Relaxed structures: amorphous SiO2/HfO2 with an oxide layer of 75% B and 25% Na

Each slab has the added oxide between SiO2 below and HfO2 above. Learned potentials melted, quenched and relaxed it. DFT then relaxed only its middle, for up to 12 steps.

A slab (B6Hf24Na2O106Si24), relaxed in r2SCAN:
162
Lattice="10.5 0 0 0 10.5 0 0 0 29" pbc="T T F"
O 6.974 1.133 5.368
O 4.211 0.313 5.549
O 1.548 0.157 5.593
O 9.504 0.503 5.558
O 8.792 3.213 5.558
Si 8.408 1.641 5.957
O 10.424 8.464 6.086
Si 5.689 0.572 6.219
O 9.564 5.928 6.206
Si 2.854 0.858 6.265
O 3.076 2.492 6.34
Si 0.152 10.073 6.252
Si 8.686 4.574 6.503
O 7.142 5.053 6.485
O 6.045 9.573 6.713
Si 9.586 7.378 6.983
O 4.683 4.481 7.102
O 8.088 7.968 7.083
O 5.433 1.809 7.256
Si 4.251 2.934 7.401
Si 5.97 5.375 7.549
O 8.391 1.663 7.592
O 5.741 6.997 7.628
Si 6.633 8.383 7.626
O 2.651 0.529 7.875
O 0.504 2.255 7.93
O 0.215 10.229 7.887
O 9.149 4.119 7.997
Si 9.465 2.589 8.394
Si 1.196 0.878 8.509
O 10.138 7.206 8.517
O 3.826 2.789 8.941
O 6.43 4.784 8.985
O 6.766 9.087 9.068
O 9.354 2.217 9.965
O 1.215 0.931 10.098
Si 10.126 7.082 10.138
Si 4.394 2.897 10.426
O 6.048 2.744 10.453
Si 6.137 4.374 10.515
O 0.61 5.816 10.52
Si 6.569 9.339 10.628
O 5.693 0.182 10.79
O 8.668 6.657 10.771
Si 0.06 1.701 10.949
O 4.511 4.496 10.862
O 10.405 8.513 10.904
O 5.666 8.165 11.338
O 7.99 9.527 11.335
O 3.728 1.826 11.423
O 0.729 3.085 11.467
Si 0.612 4.689 11.724
O 7.046 4.928 11.714
Si 9.502 9.476 11.924
O 10.034 0.548 11.959
Si 4.74 0.689 11.988
Si 8.378 5.781 12.113
O 9.666 4.861 12.433
O 3.372 7.252 12.355
Si 4.54 8.344 12.502
O 3.946 9.865 12.493
O 1.913 5.002 12.611
O 5.657 1.421 13.118
Si 2.702 6.172 13.374
O 9.447 8.919 13.424
O 8.04 6.517 13.502
O 5.312 8.163 13.923
Na 6.351 5.178 14.346
O 3.935 5.609 14.259
O 1.585 6.912 14.287
B 6.11 1.076 14.351
O 7.224 1.591 14.884
O 5.404 0.107 15.043
Hf 8.774 7.712 14.951
O 7.987 3.847 15.199
Si 5.718 9.047 15.211
B 8.073 2.505 15.447
O 2.515 9.08 15.43
B 4.052 5.163 15.587
Si 1.491 7.799 15.633
O 7.231 8.731 15.576
Na 0.041 0.253 15.848
O 10.484 8.313 15.828
O 0.535 4.403 15.949
O 3.387 4.073 15.959
O 1.902 1.485 16.307
O 9.063 2.123 16.323
O 5.002 5.8 16.331
O 4.662 8.623 16.429
B 3.422 9.325 16.404
O 8.475 6.38 16.597
Hf 9.245 4.416 16.733
O 2.041 7.051 16.933
Hf 1.868 3.424 17.012
B 2.761 1.016 17.24
O 3.256 10.23 17.378
Hf 5.237 7.019 17.914
O 10.314 0.193 18.132
O 3.236 1.922 18.143
O 7.896 3.672 18.142
O 7.237 0.738 18.268
O 0.025 3.319 18.304
Hf 8.943 1.643 18.516
O 10.234 6.007 18.54
O 6.742 8.282 18.477
O 2.662 4.576 18.586
Hf 8.308 6.863 18.837
O 6.393 5.768 18.938
Hf 1.882 6.72 18.904
O 3.8 7.202 19.12
Hf 7.077 9.938 19.73
Hf 6.883 4.013 19.856
B 2.258 4.231 19.864
Hf 0.19 9.903 19.934
Hf 3.652 1.21 20.029
Hf 10.133 4.481 19.975
O 5.167 10.46 20.031
O 1.24 8.137 20.067
O 8.76 8.31 20.122
O 1.88 0.357 20.177
O 8.866 0.405 20.228
O 5.257 2.841 20.324
O 2.038 2.986 20.339
O 8.449 5.502 20.297
O 8.706 2.953 20.355
O 1.554 5.314 20.417
O 3.449 4.175 22.008
O 6.96 4.172 22.011
O 10.456 4.174 22.011
O 3.452 9.422 22.003
O 6.96 9.422 22.005
O 10.455 9.423 22.004
O 3.451 1.645 22.203
O 6.957 1.645 22.2
O 10.453 1.646 22.205
O 3.455 6.894 22.203
O 6.953 6.893 22.199
O 10.452 6.893 22.203
Hf 1.702 2.761 22.494
Hf 5.203 2.759 22.487
Hf 8.705 2.763 22.492
Hf 1.702 8.008 22.485
Hf 5.204 8.009 22.488
Hf 8.703 8.011 22.486
Hf 3.452 0.17 23.59
Hf 6.955 0.174 23.59
Hf 10.453 0.171 23.591
Hf 3.452 5.423 23.595
Hf 6.953 5.425 23.594
Hf 10.452 5.423 23.596
O 1.702 1.316 24.02
O 5.204 1.318 24.012
O 8.703 1.32 24.019
O 1.705 4.127 23.97
O 5.2 4.128 23.958
O 8.708 4.128 23.969
O 1.702 6.57 24.017
O 5.205 6.571 24.02
O 8.699 6.572 24.017
O 1.706 9.374 23.96
O 5.204 9.377 23.958
O 8.706 9.377 23.961

A slab (B6Hf24Na2O106Si24), relaxed in r2SCAN:
162
Lattice="10.5 0 0 0 10.5 0 0 0 29" pbc="T T F"
O 3.003 5.303 5.407
O 2.218 7.992 5.44
O 0.328 6.162 5.64
O 0.389 10.054 5.677
Si 1.937 6.441 5.945
O 3.007 0.001 5.97
O 3.948 2.685 5.961
O 8.006 0.011 6.098
O 5.602 4.932 6.187
O 9.13 8.247 6.166
Si 1.809 9.397 6.202
Si 4.059 4.326 6.253
O 8.254 5.712 6.405
Si 9.542 6.713 6.518
Si 9.46 9.825 6.461
Si 3.913 1.186 6.679
O 5.473 0.71 6.835
Si 6.841 5.403 7.184
Si 6.946 0.243 7.341
O 2.064 6.485 7.57
O 3.537 4.511 7.734
O 1.465 8.93 7.765
O 6.519 6.773 8.008
O 10.076 6.903 8.045
O 9.767 10.467 7.951
O 3.166 1.264 8.125
O 7.048 4.171 8.24
O 6.835 9.361 8.211
O 7.665 1.368 8.293
Si 1.074 7.456 8.405
Si 9.141 1.09 8.967
Si 6.793 7.977 9.067
O 10.055 2.446 9.203
Si 3.447 4.187 9.274
Si 2.832 0.586 9.554
O 2.079 3.398 9.56
O 4.839 3.434 9.564
O 3.567 9.589 9.604
Si 6.384 3.834 9.679
O 1.137 7.295 10.012
O 8.087 7.737 10.037
O 1.361 0.487 10.059
O 3.486 5.565 10.122
Si 0.596 3.229 10.183
O 5.616 8.103 10.183
O 8.879 0.4 10.412
O 0.065 4.792 10.387
O 6.501 5.208 10.538
O 3.779 1.444 10.594
O 7.008 2.663 10.63
Si 4.371 8.896 10.806
Si 0.569 6.152 11.087
Na 1.187 9.217 11.366
Si 3.404 6.191 11.602
Si 8.371 7.638 11.643
O 3.436 7.808 11.567
O 0.718 2.675 11.69
O 9.858 6.954 11.83
Si 8.886 0.21 12.005
O 4.687 9.97 11.997
Si 4.062 0.987 12.086
Si 6.32 5.416 12.133
O 1.855 5.887 12.089
Si 6.755 2.464 12.231
O 8.42 9.152 12.277
O 7.273 6.712 12.446
O 4.718 5.682 12.451
O 10.419 0.325 12.58
O 7.872 1.337 12.682
O 5.281 1.894 12.699
O 2.602 0.994 12.85
Si 1.032 1.55 12.801
O 6.803 4.003 12.847
O 0.727 2.193 14.225
O 8.954 3.307 15.541
Na 6.161 0.602 15.623
O 9.468 0.385 15.83
O 3.034 2.446 15.899
Hf 10.469 2.123 16.018
B 7.828 3.821 16.039
O 6.733 2.856 16.186
B 2.839 1.12 16.309
O 3.941 0.343 16.531
O 1.536 0.7 16.526
B 2.654 3.579 16.58
O 7.704 5.054 16.563
B 9.146 10.067 16.838
O 1.326 3.829 16.94
O 3.639 4.427 16.982
O 7.761 9.878 17.018
B 6.121 2.834 17.387
O 9.975 9.446 17.749
O 5.762 1.689 18.075
O 10.05 1.647 18.159
O 6.096 3.948 18.224
O 5.859 9.331 18.235
B 7.215 9.464 18.174
O 9.586 6.648 18.299
O 9.505 4.148 18.414
O 6.016 6.55 18.404
O 2.588 9.335 18.369
Hf 0.681 5.309 18.506
Hf 4.36 5.373 18.548
Hf 7.853 5.361 18.547
O 2.528 6.379 18.453
Hf 0.949 0.139 18.564
Hf 4.218 0.063 18.581
O 2.654 1.449 18.569
O 7.819 9.034 19.338
Hf 9.532 2.652 19.823
Hf 9.59 7.966 19.806
O 1.016 3.898 19.876
O 4.186 3.894 19.883
Hf 2.518 7.938 19.858
Hf 5.951 7.915 19.906
Hf 6.17 2.626 19.968
Hf 2.591 2.687 20.048
O 0.738 9.113 20.027
O 7.738 3.945 20.084
O 4.28 9.078 20.137
O 7.809 1.428 20.309
O 0.732 6.571 20.293
O 4.311 6.583 20.34
O 7.828 6.701 20.33
O 0.784 1.339 20.388
O 4.436 1.314 20.378
O 2.559 2.493 22.024
O 6.056 2.494 22.021
O 9.557 2.495 22.021
O 2.559 7.741 22.008
O 6.062 7.744 22.007
O 9.566 7.742 22.005
O 2.562 5.212 22.207
O 6.061 5.215 22.2
O 9.561 5.214 22.205
O 2.56 10.466 22.212
O 6.059 10.468 22.216
O 9.562 10.468 22.209
Hf 0.811 1.082 22.503
Hf 4.31 1.083 22.508
Hf 7.811 1.083 22.505
Hf 0.812 6.329 22.488
Hf 4.311 6.33 22.486
Hf 7.811 6.332 22.486
Hf 2.561 3.747 23.606
Hf 6.06 3.75 23.601
Hf 9.559 3.748 23.604
Hf 2.56 8.99 23.596
Hf 6.061 8.992 23.597
Hf 9.562 8.991 23.593
O 0.806 2.448 23.978
O 4.312 2.451 23.981
O 7.808 2.454 23.977
O 0.811 4.891 24.021
O 4.312 4.896 24.022
O 7.808 4.897 24.02
O 0.81 7.693 23.964
O 4.314 7.698 23.959
O 7.813 7.699 23.959
O 0.811 10.135 24.025
O 4.307 10.139 24.031
O 7.814 10.139 24.026

A slab (B6Hf24Na2O106Si24), relaxed in r2SCAN:
162
Lattice="10.5 0 0 0 10.5 0 0 0 28" pbc="T T F"
O 7.656 1.917 5.127
O 2.867 2.865 5.091
O 5.545 3.432 5.058
O 0.218 3.483 5.053
O 0.972 0.906 5.19
O 0.403 8.743 5.247
O 8.999 10.304 5.246
O 10.279 6.094 5.364
O 8.203 4.44 5.463
Si 1.363 2.436 5.58
Si 7.058 3.302 5.675
Si 9.795 4.607 5.814
O 2.228 7.192 5.776
Si 0.024 10.211 5.768
Si 4.264 2.882 5.938
Si 7.805 0.562 5.992
Si 0.621 7.326 5.987
O 6.435 10.212 5.987
O 4.045 9.175 6.237
O 4.459 1.349 6.466
Si 3.308 7.849 6.785
Si 5.028 10.358 6.77
O 4.31 6.599 7.075
O 1.403 2.57 7.202
O 6.815 3.069 7.246
O 4.238 3.925 7.195
O 10.083 4.404 7.425
O 0.079 10.281 7.405
O 8.265 0.832 7.537
O 2.075 5.135 7.607
O 0.199 7.421 7.571
Si 3.682 5.298 7.829
Si 1.043 3.939 8.001
O 2.537 8.238 8.174
O 5.268 10.115 8.349
Si 9.358 0.05 8.458
Si 6.417 3.188 8.759
O 8.686 9.103 8.817
Si 1.105 7.882 8.852
O 6.426 4.764 9.124
O 5.053 2.402 9.158
O 3.883 5.557 9.413
O 1.289 3.711 9.577
O 9.698 0.97 9.737
O 7.518 2.516 9.728
O 0.65 9.156 9.784
O 7.883 6.743 9.91
Si 5.267 9.512 9.855
O 1.137 6.699 9.989
O 4.403 8.159 9.983
Si 8.084 8.339 10.107
Si 6.944 5.544 10.446
O 6.722 9.122 10.432
Si 4.651 1.819 10.616
Si 4.268 6.652 10.559
O 4.729 0.222 10.772
O 3.108 2.192 10.831
Si 1.808 3.125 11.002
O 5.672 6.189 11.199
Si 9.857 1.357 11.319
Si 7.347 2.832 11.312
O 9.122 8.45 11.338
Si 0.1 9.12 11.348
O 7.598 4.446 11.471
O 0.472 2.462 11.571
Si 1.536 6.766 11.587
O 5.749 2.52 11.656
O 3.133 6.617 11.691
O 10.437 0.045 12.032
O 8.478 1.911 11.978
O 2.297 4.08 12.215
O 1.135 8.22 12.162
O 0.71 5.742 12.532
B 1.381 4.678 13.12
Na 4.56 3.809 13.332
O 5.082 5.788 14.024
O 6.867 1.173 14.233
O 1.222 4.3 14.381
B 6.113 6.18 14.567
Na 9.539 7.064 14.559
B 6.074 0.134 14.77
O 4.738 0.421 14.834
O 3.514 2.533 14.758
B 1.347 8.412 14.812
O 0.096 8.979 14.801
O 2.356 9.304 15.034
O 7.201 6.569 15.136
O 1.492 7.038 15.06
O 0.836 1.596 15.211
B 3.871 1.352 15.317
B 7.122 2.004 15.272
O 7.024 3.348 15.289
O 6.67 9.559 15.326
Hf 1.812 3.105 15.864
Hf 1.006 10.359 16.127
O 3.235 1.154 16.562
O 7.305 1.45 16.57
O 9.487 0.221 16.788
O 3.946 7.796 16.805
O 2.876 4.789 16.871
Hf 2.25 6.846 16.894
O 8.83 8.064 16.875
O 8.638 4.828 16.978
Hf 7.503 9.838 17.125
Hf 7.488 6.54 17.205
Hf 7.136 3.382 17.336
O 1.156 8.546 17.5
O 0.425 3.177 17.582
O 6.027 5.181 17.66
O 6.552 8.076 18.015
O 5.646 10.363 18.018
O 1.2 0.656 18.11
O 5.387 2.786 18.069
O 0.615 6.224 18.176
Hf 4.105 1.155 18.427
Hf 9.969 1.248 18.419
Hf 4.181 4.562 18.407
Hf 9.961 4.654 18.477
Hf 10.029 8.075 18.483
Hf 4.642 8.439 18.472
O 8.534 2.938 18.873
O 3.126 2.927 19.023
O 8.641 6.432 18.979
O 3.496 6.461 18.954
O 3.33 9.874 19.035
O 8.757 9.88 18.971
O 4.542 1.164 20.61
O 9.793 1.165 20.612
O 4.544 4.666 20.612
O 9.794 4.665 20.613
O 4.544 8.164 20.613
O 9.793 8.164 20.612
O 2.015 1.163 20.806
O 7.265 1.162 20.806
O 2.014 4.661 20.807
O 7.266 4.661 20.808
O 2.016 8.16 20.808
O 7.265 8.161 20.808
Hf 3.129 2.911 21.095
Hf 8.38 2.911 21.096
Hf 3.13 6.411 21.097
Hf 8.379 6.412 21.096
Hf 3.128 9.912 21.095
Hf 8.379 9.912 21.094
Hf 0.543 1.16 22.196
Hf 5.792 1.16 22.196
Hf 0.543 4.66 22.198
Hf 5.794 4.66 22.197
Hf 0.544 8.158 22.197
Hf 5.793 8.159 22.196
O 1.689 2.91 22.621
O 4.498 2.914 22.567
O 6.939 2.91 22.62
O 9.747 2.914 22.57
O 1.688 6.408 22.62
O 4.497 6.414 22.571
O 6.938 6.409 22.619
O 9.747 6.415 22.572
O 1.689 9.91 22.618
O 4.497 9.915 22.568
O 6.939 9.91 22.618
O 9.747 9.914 22.569

A slab (B6Hf24Na2O106Si24), relaxed in r2SCAN:
162
Lattice="10.5 0 0 0 10.5 0 0 0 29" pbc="T T F"
O 1.528 5.65 5.494
O 10.086 7.745 5.593
O 4.692 8.739 5.634
O 2.846 0.21 5.742
O 2.357 2.89 5.695
O 7.409 8.107 5.681
O 0.362 1.265 5.769
O 3.949 4.829 6.118
O 2.122 8.178 6.113
Si 2.369 4.428 6.248
Si 0.961 7.053 6.175
O 8.904 10.155 6.162
Si 1.901 1.433 6.257
Si 8.849 8.543 6.314
Si 3.306 9.261 6.341
O 8.444 2.309 6.394
O 6.804 4.389 6.407
Si 5.981 8.136 6.445
Si 9.491 1.085 6.614
Si 5.364 5.053 6.888
O 5.612 6.641 6.928
Si 8.04 3.655 7.218
O 9.398 4.539 7.469
O 1.598 4.3 7.704
O 0.579 6.617 7.692
O 6.166 9.104 7.752
O 1.927 1.31 7.89
O 8.875 8.168 7.888
O 3.611 9.394 7.94
O 9.86 1.13 8.201
Si 0.256 5.11 8.207
O 5.057 4.369 8.319
O 7.438 3.297 8.695
Si 4.966 9.235 8.831
Si 0.757 1.27 9.006
Si 6.075 3.779 9.418
Si 8.912 8.192 9.479
O 4.968 7.849 9.683
O 0.051 5.144 9.805
O 0.87 2.575 9.947
O 5.116 10.413 9.929
O 10.428 8.03 10.037
O 0.824 0.072 10.094
O 8.286 9.575 10.051
O 5.346 2.607 10.248
O 8.019 7.008 10.153
O 6.315 4.949 10.489
O 2.562 7.976 10.485
Si 4.058 7.737 11.018
Si 1.099 7.934 11.143
O 2.997 3.121 11.413
Si 0.052 5.29 11.433
Si 1.436 2.747 11.462
Si 4.525 2.683 11.639
Si 5.239 10.348 11.562
Si 0.488 0.091 11.707
O 4.236 6.263 11.66
Si 8.207 9.755 11.671
Si 8.048 6.801 11.788
Si 5.572 5.364 11.865
O 1.006 6.511 11.882
O 9.096 5.605 12.038
O 4.505 8.962 12.017
O 6.775 10.368 12.045
O 9.417 0.246 12.074
O 0.6 3.943 12.116
O 4.57 1.178 12.234
O 1 9.15 12.217
O 1.253 1.378 12.312
O 8.422 8.285 12.352
O 6.669 6.349 12.512
O 5.13 3.928 12.557
Na 3.734 4.313 14.601
O 6.579 1.263 14.831
O 5.059 6.311 14.85
O 0.583 5.86 14.971
O 2.809 6.492 14.956
O 8.165 6.677 14.994
O 6.539 9.248 15.097
O 2.281 2.676 15.222
B 1.495 6.84 15.187
B 6.127 10.492 15.226
B 1.973 1.484 15.437
B 3.998 6.98 15.419
O 1.635 0.3 15.711
B 5.547 1.734 15.665
O 1.21 8.075 15.659
Hf 6.552 7.26 15.751
O 4.985 0.433 16.004
O 5.187 2.946 16.065
Hf 9.518 5.791 16.16
O 8.599 4.019 16.404
O 4.257 7.965 16.352
Na 1.657 3.898 17.139
Hf 1.51 9.248 17.189
O 6.507 5.737 17.347
O 9.53 7.535 17.431
B 8.463 3.249 17.499
O 3.567 5.146 17.598
O 6.874 8.152 17.595
O 6.868 0.072 17.79
Hf 5.289 4.154 17.784
O 0.064 5.221 17.753
Hf 5.084 9.34 17.835
O 3.227 10.175 17.841
O 10.336 10.201 17.805
O 9.452 2.51 18.073
O 7.198 3.087 18.138
Hf 8.525 9.258 18.189
O 1.755 7.714 18.515
O 1.709 2.285 18.661
O 4.85 2.455 18.911
Hf 3.245 6.42 19.133
Hf 10.318 6.501 19.15
O 4.851 7.808 19.105
Hf 3.21 1.181 19.243
Hf 0.012 1.277 19.177
Hf 6.688 1.413 19.233
Hf 6.86 6.668 19.206
O 5.109 0.038 19.648
O 8.509 5.486 19.645
O 8.562 0.348 19.672
O 5.225 5.261 19.652
O 8.439 8.07 19.695
O 1.567 0.018 19.79
O 1.59 5.46 19.788
O 3.319 1.288 21.338
O 6.821 1.29 21.337
O 10.318 1.289 21.336
O 3.319 6.538 21.333
O 6.819 6.54 21.335
O 10.321 6.537 21.335
O 3.321 4.011 21.532
O 6.821 4.013 21.531
O 10.323 4.011 21.531
O 3.322 9.261 21.533
O 6.821 9.263 21.532
O 10.325 9.262 21.533
Hf 1.572 5.126 21.819
Hf 5.071 5.126 21.819
Hf 8.572 5.126 21.818
Hf 1.574 10.376 21.823
Hf 5.072 10.377 21.822
Hf 8.573 10.376 21.82
Hf 3.322 2.541 22.922
Hf 6.822 2.541 22.92
Hf 10.322 2.539 22.92
Hf 3.321 7.788 22.92
Hf 6.821 7.79 22.919
Hf 10.323 7.79 22.919
O 1.57 1.248 23.292
O 5.071 1.248 23.292
O 8.572 1.244 23.292
O 1.572 3.689 23.349
O 5.072 3.688 23.346
O 8.572 3.685 23.343
O 1.574 6.497 23.289
O 5.07 6.497 23.29
O 8.57 6.494 23.29
O 5.071 8.937 23.348
O 8.572 8.934 23.343
O 1.572 8.938 23.351

A slab (B6Hf24Na2O106Si24), relaxed in r2SCAN:
162
Lattice="10.5 0 0 0 10.5 0 0 0 29" pbc="T T F"
O 2.196 9.582 5.411
O 3.457 1.497 5.55
O 4.907 9.695 5.569
O 2.229 6.995 5.696
O 3.56 4.339 5.793
O 10.252 8.343 5.926
Si 3.481 10.419 5.981
Si 1.383 8.343 6.13
O 7.583 8.795 6.181
Si 3.714 2.834 6.48
Si 2.72 5.62 6.46
Si 6.082 9.27 6.646
O 10.402 2.577 6.691
O 9.355 0.16 6.766
O 1.267 4.969 6.78
Si 9.071 9.065 6.837
O 5.261 2.635 7
O 6.335 0.138 7.461
Si 9.438 1.567 7.547
Si 0.986 3.529 7.454
O 5.471 8.047 7.51
O 2.467 2.821 7.577
O 3.37 10.364 7.621
O 7.912 2.169 7.699
O 3.667 6.087 7.706
O 1.453 8.596 7.736
Si 6.341 1.71 7.816
O 9.073 8.654 8.425
Si 4.519 7.212 8.518
Si 2.511 9.425 8.639
O 0.241 3.894 8.828
O 10.253 1.353 8.941
O 9.43 6.233 9.166
O 3.45 8.221 9.229
O 5.761 1.733 9.333
O 5.468 6.488 9.619
Si 9.136 7.726 9.712
Si 9.913 4.818 9.838
O 1.78 10.305 9.753
Si 0.753 1.003 10.16
O 8.543 4.023 10.232
O 7.664 7.852 10.374
O 1.561 2.312 10.535
O 3.72 3.131 10.507
Si 5.086 2.316 10.665
Si 6.415 6.964 10.845
O 10.238 8.226 10.78
B 2.476 3.126 11.115
O 6.154 3.359 11.231
O 0.287 5.044 11.15
Si 7.49 4.157 11.436
O 10.444 0.594 11.487
O 7.076 5.718 11.67
O 4.856 1.147 11.771
O 5.49 7.864 11.802
O 2.182 3.88 12.189
Si 0.238 8.131 12.33
O 1.856 8.476 12.425
Si 1.164 5.214 12.538
O 2.522 6.205 12.639
O 8.163 3.623 12.812
O -0.001 6.659 12.909
B 2.696 7.521 12.893
Si 10.312 0.388 13.084
Si 5.123 0.897 13.348
Si 5.304 8.293 13.339
O 10.048 9.286 13.251
O 8.982 1.171 13.556
O 5.532 9.856 13.571
O 3.777 7.853 13.729
O 6.425 1.802 13.765
Si 7.955 2.369 13.85
Na 8.452 5.85 13.763
O 1.113 0.899 13.912
O 0.761 4.667 14.082
O 3.764 1.182 14.201
O 6.438 7.485 14.165
Na 3.616 5.431 14.63
Si 2.355 0.797 14.972
O 5.485 4.333 14.952
B 0.619 5.554 15.128
O 8.306 3.052 15.266
O 1.484 6.593 15.29
B 6.96 7.63 15.443
B 5.539 3.261 15.567
O 8.176 7.054 15.645
O 2.364 9.813 15.612
O 2.125 1.975 16.119
O 10.118 5.32 16.071
O 5.582 2.194 16.275
Hf 2.418 7.957 16.434
O 6.233 8.218 16.417
O 3.875 6.596 16.678
Hf 9.272 3.486 16.892
B 2.215 2.937 17.084
O 9.732 1.663 17.332
Hf 9.209 6.981 17.353
O 3.379 3.463 17.562
O 0.994 3.446 17.668
O 0.778 7.753 17.664
O 8.874 8.879 17.675
O 3.796 8.791 17.817
O 7.461 3.59 17.881
Hf 5.282 7.327 17.897
Hf 5.971 1.936 18.227
O 7.377 6.631 18.317
O 7.162 0.532 18.568
O 9.442 5.215 18.611
O 4.384 1.048 18.896
O 1.71 0.1 18.951
Hf 0.191 1.494 19.011
O 5.307 5.564 19.073
Hf 0.491 8.939 19.329
Hf 7.802 9.349 19.262
Hf 3.772 4.241 19.383
Hf 7.26 4.87 19.353
O 2.325 5.546 19.414
Hf 3.654 9.836 19.441
Hf 0.668 4.536 19.507
O 9.588 0.008 19.633
O 5.754 8.578 19.636
O 5.786 3.211 19.843
O 2.076 2.958 19.94
O 9.636 2.973 19.892
O 9.331 7.914 19.959
O 2.274 8.304 19.987
O 0.534 4.212 21.537
O 4.033 4.211 21.539
O 7.536 4.213 21.538
O 0.534 9.46 21.519
O 4.03 9.459 21.519
O 7.533 9.46 21.521
O 0.535 1.689 21.728
O 4.038 1.686 21.728
O 7.537 1.688 21.729
O 0.534 6.934 21.72
O 4.035 6.934 21.722
O 7.535 6.934 21.721
Hf 2.287 2.803 22.024
Hf 5.786 2.803 22.024
Hf 9.286 2.804 22.024
Hf 9.285 8.05 22.004
Hf 2.285 8.051 22.004
Hf 5.785 8.051 22.004
Hf 0.536 0.214 23.107
Hf 4.036 0.212 23.107
Hf 7.537 0.214 23.108
Hf 0.535 5.47 23.117
Hf 4.035 5.471 23.118
Hf 7.534 5.471 23.118
O 2.287 1.364 23.543
O 5.788 1.363 23.546
O 9.286 1.363 23.546
O 2.283 4.178 23.492
O 5.785 4.179 23.492
O 9.284 4.178 23.493
O 2.284 6.62 23.537
O 5.785 6.621 23.539
O 9.284 6.62 23.539
O 2.286 9.425 23.472
O 5.784 9.425 23.471
O 9.288 9.423 23.472

A slab (B6Hf24Na2O106Si24), relaxed in r2SCAN:
162
Lattice="10.5 0 0 0 10.5 0 0 0 29" pbc="T T F"
O 2.8 1.732 5.393
O 3.78 4.45 5.486
O 2.109 9.531 5.625
O 5.702 6.305 5.741
O 2.849 6.98 5.818
Si 4.111 5.93 6.137
Si 3.501 2.99 6.175
O 8.087 7.658 6.211
Si 2.239 0.499 6.323
O 0.204 7.961 6.523
Si 1.842 8.138 6.467
O 8.111 5.045 6.614
Si 7.133 6.383 6.613
O 4.866 2.257 6.665
O 9.102 10.183 6.728
O 0.777 1.049 6.75
O 8.94 2.442 7.038
Si 9.228 8.556 6.981
Si 9.775 1.052 7.338
O 2.535 3.349 7.44
O 3.264 0.193 7.605
Si 8.142 3.76 7.639
O 4.159 5.885 7.761
O 6.579 3.515 7.917
O 2.259 8.384 8.036
Si 5.511 2.351 8.139
O 6.653 6.576 8.155
O 4.837 8.443 8.169
Si 3.508 9.333 8.499
Si 5.133 6.892 8.604
O 8.918 8.432 8.571
O 6.283 1.079 8.785
O 9.939 0.973 8.957
Si 2.794 3.078 9.009
O 8.663 4.085 9.15
O 4.367 2.756 9.208
O 1.818 1.93 9.543
O 2.421 4.406 9.889
O 3.493 9.889 9.995
Si 8.559 8.552 10.12
Si 0.497 1.265 10.171
O 5.067 6.728 10.199
Si 6.847 0.731 10.287
O 7.975 10.059 10.337
Si 7.85 3.769 10.548
O 7.587 7.358 10.589
O 6.617 4.792 10.691
O 7.414 2.204 10.754
O 0.951 10.369 10.8
O 9.932 8.248 10.954
Si 6.393 6.363 11.088
O 5.669 0.089 11.185
O 10.437 2.195 11.389
Si 4.199 9.956 11.45
Si 2.342 4.432 11.492
O 8.846 4.217 11.746
Si 0.433 9.231 11.805
O 0.83 4.609 12.023
O 4.045 8.455 12.029
O 3.121 3.156 12.221
Si 10.166 3.478 12.342
O 3.422 5.381 12.299
O 1.642 8.295 12.323
Na 9.695 6.443 12.45
O 3.572 0.325 12.677
O 6.358 6.511 12.667
B 3.891 4.16 12.816
B 2.955 8.096 12.81
O 9.989 9.929 12.895
O 8.359 8.01 13.57
O 5.278 1.625 13.661
O 4.871 4.028 13.724
B 4.402 0.554 13.768
B 5.703 2.92 13.886
O 9.972 3.403 13.931
O 3.15 7.592 14.028
Si 8.866 9.52 14.014
Si 7.113 7.014 14.053
O 7.63 0.017 14.161
O 6.965 3.052 14.279
O 7.881 5.695 14.636
O 4.569 10.241 14.842
O 6.054 7.79 14.924
Hf 8.635 3.988 15.321
O 9.749 9.555 15.357
Hf 6.649 1.041 15.616
Hf 4.137 8.281 15.579
Na 4.275 4.617 16.141
O 5.156 2.207 16.183
O 8.09 2.27 16.257
O 2.64 2.707 16.471
O 2.47 8.225 16.585
B 9.406 9.099 16.597
O 8.762 7.915 16.721
O 9.691 4.853 16.885
O 4.738 6.704 16.878
Si 3.946 2.1 17.265
O 7.059 0.167 17.443
O 10.348 2.075 17.448
Hf 1.11 3.512 17.448
O 2.481 5.164 17.564
B 5.851 6.925 17.633
O 3.65 0.593 17.746
O 9.729 9.93 17.655
O 6.848 5.924 17.825
Hf 8.655 1.439 18.081
Hf 8.94 6.554 18.178
Hf 2.175 7.045 18.17
O 6.016 8.152 18.206
O 4.457 3.167 18.413
O 0.254 7.526 18.574
O 7.574 2.824 18.93
O 1.748 3.077 19.186
O 3.392 8.186 19.152
Hf 6.855 9.537 19.319
Hf 3.326 10.05 19.42
Hf 3.196 4.384 19.533
Hf 6.784 4.493 19.481
O 8.427 8.163 19.471
Hf 10.185 9.271 19.529
O 8.6 0.238 19.841
O 8.465 5.477 19.849
O 5.017 5.368 19.942
O 1.892 5.861 19.943
O 1.4 10.417 19.852
O 5.21 0.074 19.96
O 3.313 4.295 21.584
O 6.813 4.294 21.586
O 10.313 4.296 21.587
O 3.314 9.543 21.585
O 6.813 9.544 21.585
O 10.312 9.546 21.584
O 3.313 1.571 21.78
O 6.814 1.572 21.782
O 10.313 1.572 21.781
O 3.313 6.822 21.782
O 6.815 6.821 21.782
O 10.315 6.823 21.778
Hf 1.562 0.459 22.067
Hf 5.064 0.459 22.069
Hf 8.562 0.46 22.069
Hf 1.563 5.709 22.07
Hf 5.063 5.709 22.07
Hf 8.564 5.709 22.069
Hf 3.314 3.045 23.168
Hf 6.813 3.046 23.17
Hf 10.314 3.045 23.17
Hf 3.314 8.295 23.169
Hf 6.815 8.294 23.169
Hf 10.314 8.294 23.167
O 1.566 4.339 23.542
O 5.059 4.34 23.542
O 8.56 4.341 23.544
O 1.562 9.589 23.54
O 5.063 9.589 23.542
O 8.562 9.589 23.542
O 1.562 1.898 23.592
O 5.063 1.899 23.593
O 8.564 1.9 23.594
O 1.562 7.149 23.594
O 5.064 7.149 23.594
O 8.566 7.148 23.594
